Relaxed structures from a DFT study of these cases:
- Ag in place of one Si atom in the top plane of the Si-terminated PtSi(011) surface; axes b < a < c
- Ag in place of one Si atom 1.9 Å below the Si-terminated PtSi(011) surface; axes b < a < c
- Ag in place of one Si atom 3.1 Å below the Si-terminated PtSi(011) surface; axes b < a < c
- Ag in place of one Si atom 5.1 Å below the Si-terminated PtSi(011) surface; axes b < a < c

They can include metastable forms, forms that only their symmetry keeps from distorting, and reference structures, such as a clean host or a free molecule. Many lattices were held, and may come from another functional. Learned potentials proposed many of the starting structures, and made any amorphous part.

A slab (1 Ag, 32 Pt and 31 Si atoms), relaxed in rev-vdW-DF2 with the first 20 atoms held:
64
Lattice="8.9815 0 0 -1.863 8.7861 0 0 0 24.9" pbc="T T F"
Si 0.197 2.176 5.5
Si 5.962 3.749 5.5
Si 3.756 6.569 5.5
Si 0.54 8.143 5.5
Pt 2.426 1.629 6.359
Pt 6.959 1.682 6.359
Pt 5.985 6.022 6.359
Pt 1.537 6.075 6.359
Pt -0.69 4.241 6.709
Pt 3.758 4.189 6.709
Pt -1.664 8.582 6.709
Pt 2.869 8.634 6.709
Si 4.755 2.121 7.567
Si 1.539 3.695 7.567
Si -0.667 6.514 7.567
Si 5.098 8.088 7.567
Si 1.659 0.991 8.597
Si 7.425 2.565 8.597
Si 5.218 5.384 8.597
Si 2.002 6.958 8.597
Pt 3.854 0.465 9.521
Pt 8.399 0.516 9.518
Pt 2.974 4.907 9.512
Pt 7.422 4.866 9.504
Pt 5.197 3.041 9.793
Pt 0.727 3.072 9.794
Pt -0.234 7.438 9.809
Pt 4.282 7.466 9.791
Si 6.167 0.952 10.627
Si 2.972 2.559 10.634
Si 0.747 5.349 10.626
Si 6.528 6.957 10.64
Si -0.146 1.408 11.749
Si 6.624 4.243 11.728
Si 3.427 5.826 11.728
Si 1.196 8.633 11.747
Pt -0.142 3.701 12.598
Pt 4.396 3.76 12.597
Pt 3.418 8.095 12.621
Pt -1.016 8.162 12.69
Pt 2.15 1.924 12.804
Pt 6.612 1.875 12.807
Pt 1.204 6.274 12.801
Pt 5.732 6.312 12.827
Si 4.386 1.458 13.723
Si 2.123 4.172 13.72
Si -1.007 5.852 13.738
Si 5.692 8.572 13.749
Si 7.977 3.162 14.881
Si 4.77 4.757 14.893
Si 2.566 7.551 14.909
Si 1.154 0.289 15.091
Pt 0.354 6.976 15.543
Pt 5.65 2.621 15.584
Pt 1.281 2.678 15.618
Pt 4.792 7.106 15.572
Pt 3.456 0.851 15.828
Pt 7.913 0.95 15.763
Pt 2.552 5.208 15.813
Pt 7.034 5.166 15.773
Si 5.756 0.325 16.683
Si 0.265 4.785 16.682
Si 3.504 3.145 16.755
Ag 7.1 7.546 17.138

A slab (1 Ag, 32 Pt and 31 Si atoms), relaxed in rev-vdW-DF2 with the first 20 atoms held:
64
Lattice="8.9815 0 0 -1.863 8.7861 0 0 0 24.9" pbc="T T F"
Si 0.197 2.176 5.5
Si 5.962 3.749 5.5
Si 3.756 6.569 5.5
Si 0.54 8.143 5.5
Pt 2.426 1.629 6.359
Pt 6.959 1.682 6.359
Pt 5.985 6.022 6.359
Pt 1.537 6.075 6.359
Pt -0.69 4.241 6.709
Pt 3.758 4.189 6.709
Pt -1.664 8.582 6.709
Pt 2.869 8.634 6.709
Si 4.755 2.121 7.567
Si 1.539 3.695 7.567
Si -0.667 6.514 7.567
Si 5.098 8.088 7.567
Si 1.659 0.991 8.597
Si 7.425 2.565 8.597
Si 5.218 5.384 8.597
Si 2.002 6.958 8.597
Pt 3.863 0.478 9.543
Pt 8.393 0.526 9.531
Pt 2.98 4.915 9.525
Pt 7.412 4.86 9.554
Pt -0.213 7.432 9.724
Pt 5.201 3.049 9.789
Pt 0.716 3.08 9.794
Pt 4.277 7.48 9.805
Si 2.981 2.589 10.599
Si 0.744 5.359 10.632
Si 6.508 6.93 10.628
Si 6.163 0.963 10.658
Si -0.126 1.442 11.785
Si 6.617 4.244 11.778
Si 3.405 5.85 11.755
Si 1.154 8.677 11.775
Pt -1.115 8.028 12.372
Pt -0.149 3.73 12.655
Pt 4.396 3.815 12.674
Pt 3.384 8.125 12.667
Pt 6.597 1.888 12.831
Pt 2.184 2.035 12.75
Pt 1.189 6.293 12.81
Pt 5.673 6.305 12.874
Si 5.733 8.603 13.741
Si 4.353 1.49 13.774
Si 2.089 4.212 13.828
Si -1.001 5.902 13.757
Ag 1.243 0.429 14.733
Si 4.796 4.81 14.931
Si 8.025 3.165 14.973
Si 2.537 7.612 14.976
Pt 5.714 2.723 15.617
Pt 0.349 6.911 15.707
Pt 4.833 7.123 15.669
Pt 1.291 2.87 15.784
Pt 7.039 5.279 15.846
Pt 3.582 0.911 15.934
Pt 7.811 0.906 15.882
Pt 2.632 5.31 15.898
Si 7.138 7.667 16.469
Si 5.708 0.361 16.846
Si 3.564 3.205 16.772
Si 0.305 4.782 16.829

A slab (1 Ag, 32 Pt and 31 Si atoms), relaxed in rev-vdW-DF2 with the first 20 atoms held:
64
Lattice="8.9815 0 0 -1.863 8.7861 0 0 0 24.9" pbc="T T F"
Si 0.197 2.176 5.5
Si 5.962 3.749 5.5
Si 3.756 6.569 5.5
Si 0.54 8.143 5.5
Pt 2.426 1.629 6.359
Pt 6.959 1.682 6.359
Pt 5.985 6.022 6.359
Pt 1.537 6.075 6.359
Pt -0.69 4.241 6.709
Pt 3.758 4.189 6.709
Pt -1.664 8.582 6.709
Pt 2.869 8.634 6.709
Si 4.755 2.121 7.567
Si 1.539 3.695 7.567
Si -0.667 6.514 7.567
Si 5.098 8.088 7.567
Si 1.659 0.991 8.597
Si 7.425 2.565 8.597
Si 5.218 5.384 8.597
Si 2.002 6.958 8.597
Pt 3.854 0.464 9.545
Pt 8.397 0.52 9.519
Pt 2.967 4.908 9.51
Pt 7.417 4.864 9.525
Pt 5.18 3.04 9.787
Pt 0.725 3.072 9.802
Pt -0.215 7.439 9.755
Pt 4.288 7.461 9.797
Si 6.163 0.956 10.621
Si 0.742 5.352 10.627
Si 6.55 6.981 10.644
Si 2.96 2.555 10.662
Si 6.597 4.243 11.732
Si 3.397 5.836 11.732
Si -0.149 1.399 11.772
Si 1.163 8.639 11.773
Pt -0.169 3.697 12.615
Pt 4.36 3.764 12.603
Pt -1.067 8.09 12.586
Pt 3.418 8.126 12.602
Pt 2.109 1.903 12.82
Pt 6.586 1.892 12.799
Pt 1.196 6.279 12.814
Pt 5.682 6.32 12.812
Si 4.346 1.452 13.705
Si 2.088 4.158 13.747
Si -1.035 5.842 13.689
Si 5.748 8.61 13.723
Si 7.948 3.137 14.896
Si 4.734 4.792 14.864
Si 2.492 7.59 14.875
Pt 5.638 2.683 15.549
Pt 0.217 6.993 15.522
Pt 1.2 2.733 15.624
Pt 4.774 7.103 15.599
Pt 3.461 0.847 15.804
Pt 7.829 0.876 15.825
Pt 6.99 5.242 15.781
Pt 2.535 5.289 15.807
Si 7.034 7.588 16.428
Si 5.639 0.383 16.725
Si 3.449 3.159 16.693
Si 0.283 4.77 16.684
Ag 1.282 0.587 17.36

A slab (1 Ag, 32 Pt and 31 Si atoms), relaxed in rev-vdW-DF2 with the first 20 atoms held:
64
Lattice="8.9815 0 0 -1.863 8.7861 0 0 0 24.9" pbc="T T F"
Si 0.197 2.176 5.5
Si 5.962 3.749 5.5
Si 3.756 6.569 5.5
Si 0.54 8.143 5.5
Pt 2.426 1.629 6.359
Pt 6.959 1.682 6.359
Pt 5.985 6.022 6.359
Pt 1.537 6.075 6.359
Pt -0.69 4.241 6.709
Pt 3.758 4.189 6.709
Pt -1.664 8.582 6.709
Pt 2.869 8.634 6.709
Si 4.755 2.121 7.567
Si 1.539 3.695 7.567
Si -0.667 6.514 7.567
Si 5.098 8.088 7.567
Si 1.659 0.991 8.597
Si 7.425 2.565 8.597
Si 5.218 5.384 8.597
Si 2.002 6.958 8.597
Pt 3.854 0.469 9.519
Pt 8.393 0.513 9.49
Pt 2.964 4.908 9.493
Pt 7.42 4.859 9.499
Pt 5.197 3.03 9.799
Pt 0.738 3.07 9.806
Pt -0.217 7.435 9.795
Pt 4.293 7.464 9.783
Si 0.742 5.352 10.641
Si 6.54 6.951 10.638
Si 6.124 0.931 10.698
Si 2.994 2.56 10.692
Si -0.155 1.425 11.689
Si 6.609 4.254 11.718
Si 3.397 5.826 11.699
Si 1.219 8.699 11.804
Pt -0.162 3.804 12.602
Pt 4.377 3.853 12.56
Pt 3.43 8.015 12.567
Pt -1.029 8.122 12.605
Pt 1.948 1.917 12.754
Pt 6.783 1.917 12.791
Pt 1.21 6.26 12.83
Pt 5.748 6.327 12.832
Si 2.153 4.133 13.688
Si -1.018 5.853 13.741
Si 5.634 8.58 13.707
Ag 4.375 1.465 13.827
Si 1.229 0.35 14.907
Si 7.923 3.122 14.914
Si 4.789 4.67 14.891
Si 2.516 7.589 14.902
Pt 1.25 2.659 15.599
Pt 0.273 6.988 15.62
Pt 4.797 7.042 15.624
Pt 7.926 0.821 15.808
Pt 2.515 5.226 15.776
Pt 7.009 5.245 15.828
Pt 5.727 2.64 15.91
Pt 3.363 0.765 16.189
Si 5.679 0.285 16.683
Si 3.457 3.138 16.688
Si 0.273 4.706 16.725
Si 7.051 7.544 16.753

A slab (1 Ag, 32 Pt and 31 Si atoms), relaxed in rev-vdW-DF2 with the first 20 atoms held:
64
Lattice="8.9815 0 0 -1.863 8.7861 0 0 0 24.9" pbc="T T F"
Si 0.197 2.176 5.5
Si 5.962 3.749 5.5
Si 3.756 6.569 5.5
Si 0.54 8.143 5.5
Pt 2.426 1.629 6.359
Pt 6.959 1.682 6.359
Pt 5.985 6.022 6.359
Pt 1.537 6.075 6.359
Pt -0.69 4.241 6.709
Pt 3.758 4.189 6.709
Pt -1.664 8.582 6.709
Pt 2.869 8.634 6.709
Si 4.755 2.121 7.567
Si 1.539 3.695 7.567
Si -0.667 6.514 7.567
Si 5.098 8.088 7.567
Si 1.659 0.991 8.597
Si 7.425 2.565 8.597
Si 5.218 5.384 8.597
Si 2.002 6.958 8.597
Pt 3.939 0.563 9.303
Pt 8.389 0.535 9.535
Pt 7.404 4.841 9.523
Pt 2.962 4.915 9.535
Pt -0.277 7.403 9.711
Pt 0.748 3.092 9.804
Pt 5.198 3.071 9.828
Pt 4.291 7.466 9.793
Si 6.129 0.938 10.661
Si 2.971 2.46 10.67
Si 0.733 5.392 10.666
Si 6.529 6.956 10.674
Si 6.579 4.217 11.729
Ag 1.173 8.576 11.674
Si -0.135 1.41 11.766
Si 3.36 5.857 11.761
Pt -0.212 3.689 12.62
Pt 4.339 3.765 12.621
Pt 3.579 8.083 12.697
Pt 6.595 1.904 12.846
Pt -1.22 8.132 12.75
Pt 2.084 2 12.903
Pt 1.181 6.176 12.904
Pt 5.7 6.212 12.852
Si 4.343 1.383 13.648
Si 2.094 4.166 13.777
Si -1.049 5.805 13.75
Si 5.656 8.564 13.792
Si 1.176 0.372 14.93
Si 7.928 3.146 14.933
Si 4.72 4.733 14.915
Si 2.483 7.529 14.868
Pt 5.649 2.605 15.616
Pt 0.22 6.999 15.62
Pt 4.776 7.072 15.635
Pt 1.217 2.687 15.686
Pt 3.427 0.858 15.801
Pt 2.471 5.237 15.848
Pt 6.968 5.24 15.842
Pt 7.893 0.851 15.869
Si 5.641 0.317 16.76
Si 3.471 3.151 16.767
Si 0.224 4.733 16.813
Si 7.019 7.543 16.785
